Relaxed structures from a DFT study of a Si dangling bond (backed by two C and one N) near the interface of nitrided SiO2 on 4H-SiC(11-20)

They can include metastable forms and reference structures, such as a clean host or a free molecule. Learned potentials proposed many of the starting structures, and made any amorphous part.

A reaction's end (C68H5N12O60Si107, charge +1), relaxed in r2SCAN:
252
Lattice="10.6618 0 0 0 10.0772 0 0.2082 1.0451 27.3764" pbc="T T T"
C 2.625 2.054 0.307
Si 2.648 0.078 0.616
Si 0.854 2.918 0.65
Si 8.014 0.405 0.729
Si 9.921 5.399 0.677
Si 6.203 7.822 0.707
C 6.298 9.697 0.7
Si 6.28 2.869 0.769
Si 4.598 5.301 0.767
Si 0.922 7.824 0.762
N 7.847 2.157 0.917
N 6.209 4.613 0.898
N 0.857 4.658 0.857
N 4.624 7.041 0.908
N 9.994 7.141 0.9
N 1.003 9.59 0.85
C 0.031 2.127 2.142
C 8.925 4.672 2.128
C 3.62 9.653 2.142
Si 0.07 0.232 2.174
Si 5.376 0.254 2.201
C 5.333 2.146 2.219
Si 8.896 2.784 2.187
C 3.568 4.647 2.2
Si 1.796 5.282 2.211
Si 7.16 5.294 2.204
C 1.868 7.153 2.217
C 7.198 7.178 2.155
Si 3.642 7.742 2.213
Si 8.972 7.805 2.188
C 8.957 9.705 2.159
Si 3.638 2.807 2.315
Si 2.713 0.207 3.72
Si 8.065 0.248 3.741
C 2.678 2.116 3.708
Si 0.898 2.76 3.732
Si 9.811 5.29 3.734
Si 6.295 7.802 3.738
C 0.933 9.69 3.74
C 6.279 9.696 3.728
C 8.052 2.153 3.752
Si 6.269 2.775 3.775
C 0.927 4.648 3.75
C 6.276 4.664 3.758
Si 4.495 5.284 3.779
C 4.509 7.176 3.767
C 9.824 7.189 3.751
Si 0.95 7.795 3.76
Si 0.053 0.241 5.291
Si 5.389 0.239 5.28
C 0.042 2.136 5.275
C 5.373 2.137 5.284
Si 3.599 2.759 5.295
Si 8.929 2.766 5.299
C 3.595 4.644 5.288
C 8.931 4.655 5.275
Si 1.816 5.278 5.295
Si 7.158 5.289 5.3
C 1.834 7.173 5.288
C 7.168 7.181 5.276
Si 3.611 7.798 5.301
Si 8.944 7.804 5.294
C 3.607 9.689 5.265
C 8.938 9.692 5.279
C 2.707 2.134 6.816
C 8.041 2.14 6.83
Si 0.93 2.761 6.826
Si 6.265 2.765 6.833
C 0.934 4.648 6.825
C 6.267 4.653 6.827
Si 4.491 5.282 6.837
Si 9.822 5.284 6.826
C 4.497 7.177 6.829
C 9.829 7.178 6.823
Si 0.942 7.799 6.83
Si 6.274 7.803 6.822
C 0.94 9.688 6.827
C 6.271 9.691 6.813
Si 2.714 10.316 6.824
Si 8.049 10.322 6.827
C 7.165 7.178 8.348
C 5.374 2.14 8.354
C 10.707 2.135 8.359
Si 3.599 2.762 8.373
Si 8.931 2.761 8.377
C 8.932 4.65 8.36
C 3.599 4.65 8.362
Si 1.823 5.281 8.368
Si 7.158 5.285 8.369
C 1.833 7.175 8.355
Si 3.608 7.801 8.373
Si 8.941 7.801 8.364
C 3.604 9.691 8.359
C 8.938 9.69 8.36
Si 5.382 10.323 8.357
Si 10.714 10.319 8.379
C 2.706 2.137 9.912
C 8.038 2.138 9.911
Si 0.927 2.756 9.91
Si 6.261 2.766 9.898
C 0.933 4.645 9.898
C 6.268 4.654 9.899
Si 4.493 5.284 9.904
Si 9.818 5.277 9.907
C 4.504 7.18 9.904
C 9.834 7.173 9.89
Si 0.95 7.797 9.898
Si 6.281 7.804 9.892
C 0.942 9.687 9.922
C 6.273 9.691 9.881
Si 2.717 10.318 9.916
Si 8.051 10.321 9.907
C 10.7 2.131 11.442
C 5.377 2.15 11.423
C 8.919 4.643 11.447
C 3.614 4.659 11.436
Si 1.828 5.27 11.435
Si 7.146 5.289 11.443
C 1.845 7.176 11.416
C 7.173 7.185 11.416
Si 8.96 7.802 11.431
C 8.936 9.694 11.443
Si 5.394 10.326 11.419
Si 8.916 2.749 11.469
Si 3.588 2.767 11.462
Si 3.626 7.801 11.454
C 3.607 9.698 11.456
Si 10.714 10.311 11.481
C 2.663 2.147 13.04
C 8.016 2.128 13.042
Si 0.887 2.724 13.016
Si 6.248 2.774 12.984
C 0.927 4.628 12.978
C 6.262 4.663 13.017
Si 4.477 5.292 13.002
Si 9.84 5.285 12.963
C 4.549 7.175 13.014
C 9.884 7.173 12.959
Si 0.991 7.79 12.977
Si 6.315 7.8 12.979
C 6.289 9.694 12.953
Si 2.702 10.339 13.01
Si 8.066 10.301 13.016
C 0.948 9.679 13.076
N 2.011 7.108 14.24
N 10.571 2.005 14.326
N 5.221 2.144 14.256
N 3.488 4.627 14.313
N 7.319 7.14 14.276
N 9.007 9.581 14.349
Si 1.878 5.373 14.415
Si 8.932 7.819 14.442
Si 5.345 10.459 14.376
Si 8.988 2.767 14.543
Si 3.641 2.875 14.474
C 8.994 4.67 14.547
Si 7.237 5.381 14.469
Si 3.587 7.823 14.483
C 3.647 9.689 14.485
Si 10.596 10.329 14.565
H 3.137 10.044 15.391
O 6.352 10.121 15.581
O 0.914 5.154 15.731
H 8.406 2.27 15.808
O 6.458 4.925 15.809
O 9.639 7.111 15.75
Si 9.974 5.5 15.92
O 4.188 7.315 15.902
O 3.146 2.518 16
O 0.447 9.886 16.073
O 4.155 4.678 17.13
Si 5.739 5.045 17.234
Si 6.399 10.014 17.164
Si 3.337 3.317 17.418
O 9.531 5.048 17.41
Si 4.641 7.592 17.427
O 5.141 9.116 17.621
O 7.782 9.335 17.581
Si 0.534 9.97 17.707
O 6.416 1.408 17.782
O 5.842 6.561 17.769
O 0.37 1.445 18.098
O 1.899 3.574 18.079
O 6.409 3.996 18.256
O 1.964 9.453 18.262
O 4.222 2.501 18.516
O 3.421 7.336 18.454
O 10.089 9.136 18.567
Si 5.832 2.561 18.72
Si 0.935 2.651 18.993
Si 9.872 5.016 18.988
Si 8.535 9.276 19.002
O 0.43 6.045 19.306
Si 2.748 8.514 19.329
O 10.325 3.533 19.449
O 7.893 8.017 19.786
O 8.62 5.481 19.916
O 8.275 10.58 19.942
O 3.954 9.307 20.057
O 1.807 2.111 20.244
O 6.311 2.322 20.231
O 1.785 7.92 20.491
Si 0.662 6.795 20.726
Si 8.437 6.863 20.762
Si 7.216 1.195 20.959
O 9.903 7.4 21.233
Si 4.573 9.769 21.468
O 6.157 10.138 21.462
Si 2.366 1.827 21.71
O 3.75 1.026 21.842
O 1.048 5.718 21.885
O 7.471 6.634 22.032
O 8.07 1.948 22.123
O 1.19 1.01 22.486
O 2.682 3.189 22.547
O 4.308 8.578 22.535
O 9.705 4.104 22.642
O 7.02 4.213 22.927
Si 8.343 3.27 23.024
Si 0.199 5.154 23.143
Si 6.852 5.789 23.276
O 5.316 6.294 23.55
Si 4.948 7.869 23.829
O 10.199 6.347 23.984
Si 2.386 3.428 24.109
O 6.389 8.538 24.069
Si 1.078 10.877 24.078
O 1.247 4.546 24.215
O 1.943 9.604 24.526
O 10.203 10.768 24.494
O 8.595 2.797 24.567
O 7.693 5.979 24.662
O 1.771 2.091 24.808
O 3.687 3.811 24.991
O 8.9 8.254 25.041
O 7.598 10.522 25.012
Si 9.1 6.652 25.102
O 4.006 8.172 25.132
Si 8.918 1.351 25.197
Si 7.448 8.935 25.19
Si 2.858 9.127 25.761
Si 4.117 4.04 26.521
O 9.521 6.123 26.581
O 6.923 8.408 26.625
O 3.419 10.424 26.639
H 2.319 2.774 26.739
O 9.174 1.34 26.791
O 5.63 3.49 26.803
H 0.286 3.671 26.809
O 4.123 5.64 26.83
O 1.87 8.345 26.784
H 5.972 11.084 27.181

A reaction's end (C68H5N12O60Si107, charge +1), relaxed in r2SCAN:
252
Lattice="10.6618 0 0 0 10.0772 0 0.2082 1.0451 27.3764" pbc="T T T"
Si 1.243 3.151 0.266
C 2.789 2.165 0.499
Si 2.621 0.167 0.587
Si 8.018 0.397 0.732
Si 9.918 5.406 0.678
Si 6.204 7.82 0.709
C 6.303 9.694 0.699
Si 6.289 2.863 0.781
N 0.906 4.707 0.826
Si 4.604 5.301 0.766
Si 0.926 7.849 0.768
N 7.862 2.154 0.923
N 6.221 4.613 0.893
N 4.623 7.048 0.897
N 9.998 7.141 0.905
N 0.986 9.622 0.865
H 0.097 2.102 1.114
C 8.938 4.667 2.128
C 3.609 9.68 2.116
Si 0.045 0.163 2.227
Si 5.374 0.27 2.196
C 10.597 2.054 2.216
C 5.349 2.156 2.229
Si 3.599 2.769 2.196
Si 8.844 2.783 2.226
C 3.588 4.658 2.204
Si 1.842 5.309 2.228
Si 7.159 5.292 2.205
C 1.871 7.174 2.22
C 7.194 7.17 2.159
Si 3.646 7.767 2.202
Si 8.961 7.79 2.197
C 8.937 9.678 2.171
Si 2.715 0.222 3.712
C 2.693 2.124 3.699
Si 0.935 2.768 3.719
C 0.932 4.652 3.73
Si 9.816 5.289 3.738
Si 6.289 7.803 3.74
C 6.27 9.695 3.728
Si 8.049 0.243 3.752
C 8.031 2.15 3.776
Si 6.25 2.773 3.775
C 6.281 4.665 3.759
Si 4.495 5.287 3.765
C 4.508 7.186 3.761
C 9.826 7.184 3.755
Si 0.954 7.788 3.772
C 0.937 9.674 3.762
Si 0.051 0.24 5.297
Si 5.383 0.242 5.28
C 0.045 2.138 5.251
C 5.366 2.137 5.289
Si 3.592 2.757 5.278
Si 8.928 2.766 5.302
C 3.599 4.645 5.282
C 8.934 4.653 5.274
Si 1.824 5.276 5.293
Si 7.158 5.289 5.298
C 1.837 7.168 5.292
C 7.167 7.182 5.277
Si 3.613 7.802 5.296
Si 8.942 7.802 5.297
C 3.603 9.691 5.261
C 8.936 9.692 5.282
C 2.707 2.137 6.812
C 8.042 2.14 6.832
Si 0.933 2.76 6.817
Si 6.262 2.765 6.83
C 0.934 4.647 6.818
C 6.268 4.654 6.825
Si 4.491 5.281 6.831
Si 9.823 5.284 6.826
C 4.497 7.178 6.826
C 9.829 7.177 6.824
Si 0.943 7.799 6.832
Si 6.273 7.804 6.822
C 0.939 9.689 6.83
C 6.269 9.692 6.812
Si 2.714 10.32 6.821
Si 8.046 10.323 6.83
C 7.164 7.178 8.348
C 5.373 2.14 8.354
C 10.707 2.136 8.352
Si 3.598 2.763 8.368
Si 8.93 2.762 8.377
C 8.933 4.65 8.358
C 3.6 4.651 8.358
Si 1.824 5.28 8.364
Si 7.158 5.285 8.367
C 1.833 7.175 8.354
Si 3.608 7.802 8.37
Si 8.94 7.801 8.365
C 3.603 9.692 8.357
C 8.938 9.689 8.361
Si 5.381 10.324 8.357
Si 10.713 10.319 8.38
C 2.707 2.138 9.909
C 8.038 2.138 9.911
Si 0.927 2.756 9.905
Si 6.261 2.766 9.896
C 0.933 4.645 9.894
C 6.268 4.655 9.897
Si 4.493 5.284 9.901
Si 9.818 5.278 9.906
C 4.504 7.181 9.902
C 9.834 7.173 9.89
Si 0.95 7.797 9.898
Si 6.281 7.804 9.891
C 0.942 9.687 9.922
C 6.273 9.692 9.881
Si 2.718 10.319 9.914
Si 8.05 10.321 9.907
C 10.7 2.131 11.439
C 5.377 2.15 11.423
C 8.919 4.643 11.446
C 3.614 4.659 11.434
Si 1.828 5.27 11.432
Si 7.146 5.289 11.442
C 1.845 7.176 11.415
C 7.173 7.185 11.415
Si 8.96 7.802 11.431
C 8.936 9.694 11.443
Si 5.394 10.326 11.418
Si 8.916 2.749 11.468
Si 3.588 2.767 11.46
Si 3.626 7.802 11.452
C 3.607 9.699 11.455
Si 10.714 10.311 11.481
C 2.663 2.147 13.039
C 8.016 2.128 13.042
Si 0.887 2.724 13.013
Si 6.248 2.774 12.983
C 0.927 4.628 12.976
C 6.262 4.664 13.016
Si 4.477 5.292 13
Si 9.84 5.285 12.962
C 4.549 7.175 13.012
C 9.884 7.173 12.959
Si 0.991 7.791 12.976
Si 6.315 7.8 12.978
C 6.289 9.695 12.953
Si 2.702 10.339 13.009
Si 8.066 10.301 13.016
C 0.948 9.679 13.076
N 2.011 7.108 14.238
N 10.571 2.006 14.324
N 5.221 2.145 14.256
N 3.488 4.628 14.312
N 7.319 7.14 14.275
N 9.008 9.581 14.349
Si 1.878 5.373 14.414
Si 8.932 7.819 14.441
Si 5.345 10.459 14.377
Si 8.988 2.767 14.542
Si 3.64 2.876 14.473
C 8.994 4.67 14.546
Si 7.237 5.381 14.469
Si 3.587 7.823 14.48
C 3.648 9.689 14.484
Si 10.597 10.33 14.566
H 3.137 10.043 15.39
O 6.353 10.124 15.583
O 0.914 5.154 15.729
O 9.64 7.111 15.75
H 8.408 2.271 15.808
O 6.459 4.928 15.81
Si 9.974 5.5 15.92
O 4.189 7.313 15.899
O 3.146 2.519 16
O 0.448 9.888 16.076
O 4.155 4.679 17.129
Si 5.738 5.046 17.234
Si 6.397 10.014 17.166
Si 3.337 3.318 17.418
O 9.532 5.051 17.412
Si 4.638 7.592 17.424
O 5.136 9.117 17.618
O 7.776 9.331 17.589
Si 0.534 9.973 17.709
O 6.415 1.406 17.788
O 5.838 6.563 17.771
O 0.369 1.449 18.1
O 1.899 3.576 18.079
O 6.409 3.997 18.256
O 1.963 9.46 18.272
O 3.414 7.337 18.448
O 4.221 2.502 18.517
O 10.088 9.14 18.569
Si 5.831 2.563 18.722
Si 0.935 2.654 18.995
Si 9.872 5.019 18.99
Si 8.534 9.278 19.007
O 0.43 6.047 19.309
Si 2.75 8.514 19.331
O 10.325 3.537 19.452
O 7.899 8.02 19.798
O 8.621 5.483 19.922
O 8.274 10.584 19.945
O 3.963 9.296 20.06
O 1.808 2.117 20.246
O 6.311 2.327 20.233
O 1.788 7.919 20.494
Si 0.667 6.792 20.729
Si 8.441 6.863 20.77
Si 7.217 1.201 20.963
O 9.909 7.394 21.245
Si 4.575 9.765 21.471
O 6.156 10.145 21.47
Si 2.354 1.814 21.714
O 3.739 1.013 21.844
O 1.06 5.714 21.886
O 7.474 6.635 22.042
O 8.073 1.954 22.126
O 1.17 0.987 22.467
O 4.319 8.575 22.541
O 2.669 3.164 22.57
O 9.722 4.1 22.659
O 7.031 4.217 22.939
Si 8.352 3.271 23.032
Si 0.219 5.153 23.148
Si 6.857 5.792 23.288
O 5.322 6.299 23.575
Si 4.955 7.878 23.843
O 10.217 6.349 23.986
Si 2.371 3.391 24.134
O 6.403 8.536 24.075
Si 1.046 10.857 24.06
O 1.275 4.561 24.227
O 1.928 9.595 24.511
O 10.17 10.731 24.474
O 8.603 2.791 24.573
O 7.708 5.978 24.67
O 1.697 2.076 24.8
O 3.67 3.739 25.034
O 7.588 10.52 25.044
Si 9.115 6.653 25.1
O 4.016 8.214 25.143
O 8.91 8.252 25.054
Si 8.915 1.342 25.203
Si 7.454 8.929 25.204
Si 2.854 9.168 25.756
Si 4.157 3.997 26.541
H 0.523 3.775 26.585
O 9.557 6.107 26.574
O 6.936 8.391 26.636
O 3.381 10.492 26.614
O 9.192 1.351 26.797
O 5.683 3.476 26.788
O 4.149 5.617 26.819
O 1.878 8.379 26.79
H 5.979 11.08 27.179

A reaction's end (C68H5N12O60Si107, charge +1), relaxed in HSE06:
252
Lattice="10.6618 0 0 0 10.0772 0 0.2082 1.0451 27.3764" pbc="T T T"
C 2.647 2.064 0.37
Si 2.651 0.071 0.642
Si 8.013 0.406 0.745
Si 0.857 2.922 0.682
Si 9.923 5.4 0.692
Si 6.207 7.819 0.726
C 6.3 9.694 0.718
Si 6.279 2.866 0.793
Si 4.603 5.298 0.793
Si 0.928 7.824 0.781
N 7.844 2.155 0.94
N 6.21 4.608 0.919
N 0.857 4.657 0.877
N 4.632 7.037 0.93
N 10.002 7.139 0.919
N 1.008 9.589 0.873
C 8.927 4.669 2.14
Si 0.072 0.229 2.191
Si 5.378 0.25 2.216
C 0.028 2.124 2.159
C 5.327 2.141 2.232
Si 8.894 2.781 2.204
C 3.567 4.641 2.213
Si 1.799 5.28 2.228
Si 7.162 5.29 2.221
C 1.874 7.151 2.231
C 7.204 7.173 2.169
Si 3.648 7.737 2.231
Si 8.977 7.801 2.202
C 3.624 9.646 2.159
C 8.96 9.702 2.171
Si 3.621 2.792 2.297
Si 2.713 0.204 3.73
Si 8.066 0.245 3.75
C 2.676 2.11 3.712
Si 0.898 2.756 3.744
Si 9.813 5.286 3.742
Si 6.298 7.796 3.747
C 6.282 9.691 3.738
C 8.05 2.148 3.763
Si 6.265 2.769 3.781
C 0.927 4.644 3.761
C 6.276 4.658 3.768
Si 4.495 5.276 3.786
C 4.515 7.169 3.779
C 9.828 7.185 3.761
Si 0.953 7.791 3.77
C 0.935 9.686 3.751
Si 0.053 0.236 5.298
Si 5.389 0.235 5.286
C 0.04 2.131 5.282
C 5.37 2.132 5.288
Si 3.597 2.752 5.293
Si 8.928 2.762 5.306
C 3.596 4.637 5.293
C 8.932 4.65 5.279
Si 1.818 5.274 5.301
Si 7.16 5.284 5.305
C 1.838 7.169 5.294
C 7.172 7.176 5.281
Si 3.614 7.793 5.306
Si 8.946 7.799 5.299
C 3.609 9.684 5.271
C 8.94 9.688 5.284
C 2.705 2.129 6.815
C 8.039 2.135 6.831
Si 0.93 2.756 6.827
Si 6.264 2.76 6.833
C 0.934 4.643 6.826
C 6.267 4.648 6.828
Si 4.492 5.276 6.837
Si 9.824 5.28 6.827
C 4.5 7.171 6.831
C 9.832 7.172 6.824
Si 0.945 7.795 6.831
Si 6.276 7.797 6.822
C 0.941 9.683 6.829
C 6.272 9.686 6.814
Si 2.715 10.312 6.825
Si 8.049 10.318 6.828
C 7.168 7.172 8.344
C 5.372 2.134 8.351
C 10.706 2.13 8.356
Si 3.598 2.757 8.368
Si 8.93 2.756 8.374
C 3.6 4.645 8.359
C 8.933 4.644 8.356
Si 1.825 5.276 8.365
Si 7.16 5.28 8.366
C 1.837 7.17 8.351
Si 3.61 7.796 8.371
Si 8.943 7.796 8.361
C 3.605 9.686 8.357
C 8.939 9.685 8.357
Si 5.381 10.318 8.354
Si 10.714 10.314 8.378
C 2.705 2.132 9.905
C 8.036 2.133 9.904
Si 0.927 2.751 9.903
Si 6.261 2.761 9.889
C 0.933 4.64 9.891
C 6.268 4.649 9.892
Si 4.495 5.279 9.896
Si 9.82 5.273 9.9
C 4.508 7.175 9.898
C 9.837 7.167 9.882
Si 0.952 7.792 9.89
Si 6.283 7.799 9.883
C 0.943 9.682 9.917
C 6.275 9.686 9.875
Si 2.718 10.313 9.909
Si 8.051 10.316 9.9
C 5.376 2.145 11.411
C 10.698 2.125 11.43
C 8.919 4.638 11.436
C 3.614 4.654 11.424
Si 1.83 5.265 11.423
Si 7.147 5.284 11.433
C 1.849 7.171 11.402
C 7.177 7.179 11.403
Si 3.629 7.796 11.445
Si 8.963 7.797 11.419
C 3.609 9.693 11.445
C 8.938 9.689 11.432
Si 5.395 10.321 11.409
Si 8.915 2.743 11.458
Si 3.588 2.762 11.452
Si 10.714 10.306 11.473
Si 9.841 5.281 12.947
C 9.89 7.168 12.94
C 6.293 9.69 12.941
C 2.661 2.142 13.026
C 8.014 2.124 13.027
Si 0.885 2.717 12.999
Si 6.246 2.768 12.967
C 0.926 4.621 12.96
C 6.262 4.659 13.003
Si 4.477 5.287 12.986
C 4.553 7.17 13.001
Si 0.995 7.786 12.959
Si 6.319 7.795 12.962
Si 2.703 10.335 12.994
Si 8.069 10.296 13.002
C 0.949 9.675 13.066
N 5.216 2.139 14.234
N 2.016 7.102 14.214
N 10.568 2 14.303
N 3.485 4.622 14.291
N 7.327 7.135 14.25
N 9.011 9.575 14.33
Si 1.879 5.37 14.391
Si 8.936 7.814 14.416
Si 5.344 10.456 14.359
Si 8.99 2.765 14.521
Si 3.64 2.873 14.456
C 8.997 4.667 14.53
Si 7.242 5.38 14.45
Si 3.587 7.821 14.464
C 3.648 9.686 14.465
Si 10.596 10.328 14.553
H 3.139 10.041 15.37
O 6.34 10.124 15.574
O 0.914 5.159 15.704
O 9.642 7.11 15.723
H 8.413 2.271 15.788
O 6.463 4.939 15.793
Si 9.979 5.504 15.898
O 4.171 7.323 15.892
O 3.152 2.524 15.984
O 0.441 9.904 16.069
O 4.158 4.68 17.106
Si 5.737 5.052 17.212
Si 6.381 10.018 17.156
Si 3.34 3.323 17.401
O 9.546 5.07 17.393
Si 4.627 7.595 17.414
O 5.122 9.119 17.606
O 7.754 9.336 17.592
Si 0.53 9.976 17.703
O 6.403 1.411 17.769
O 5.829 6.566 17.75
O 0.398 1.447 18.109
O 1.907 3.575 18.071
O 6.408 4.002 18.231
O 1.945 9.431 18.266
O 3.416 7.334 18.447
O 4.223 2.513 18.499
O 10.068 9.161 18.551
Si 5.83 2.573 18.701
Si 0.942 2.666 18.993
Si 9.875 5.027 18.971
Si 8.521 9.291 19.002
O 0.436 6.04 19.313
Si 2.741 8.502 19.33
O 10.32 3.541 19.42
O 7.9 8.031 19.796
O 8.622 5.497 19.893
O 8.262 10.594 19.941
O 3.944 9.294 20.059
O 6.309 2.341 20.211
O 1.794 2.159 20.269
O 1.788 7.904 20.496
Si 0.662 6.784 20.733
Si 8.44 6.866 20.755
Si 7.204 1.216 20.951
O 9.905 7.391 21.235
O 6.14 10.164 21.449
Si 4.563 9.777 21.46
Si 2.362 1.847 21.724
O 3.733 1.028 21.824
O 1.04 5.713 21.897
O 7.474 6.628 22.022
O 8.052 1.97 22.115
O 1.19 1.033 22.506
O 4.316 8.599 22.542
O 2.706 3.189 22.579
O 9.691 4.116 22.664
O 7.011 4.226 22.942
Si 8.328 3.279 23.031
Si 0.193 5.157 23.157
Si 6.854 5.804 23.276
O 5.321 6.316 23.551
Si 4.948 7.887 23.835
O 10.209 6.352 24.006
Si 2.385 3.431 24.132
O 6.389 8.547 24.087
Si 1.073 10.893 24.096
O 1.241 4.542 24.22
O 1.931 9.619 24.546
O 10.199 10.786 24.508
O 8.574 2.792 24.567
O 7.7 5.994 24.658
O 1.768 2.098 24.83
O 3.672 3.814 25.032
O 7.597 10.52 25.032
Si 9.105 6.658 25.115
O 3.999 8.193 25.131
O 8.898 8.257 25.06
Si 8.909 1.357 25.209
Si 7.447 8.935 25.209
Si 2.853 9.14 25.773
Si 4.126 4.047 26.55
O 9.524 6.13 26.595
O 6.923 8.412 26.643
O 3.414 10.434 26.657
O 9.164 1.357 26.801
H 2.338 2.806 26.797
O 5.633 3.492 26.823
H 0.321 3.664 26.825
O 1.874 8.356 26.8
O 4.131 5.642 26.854
H 5.975 11.08 27.199
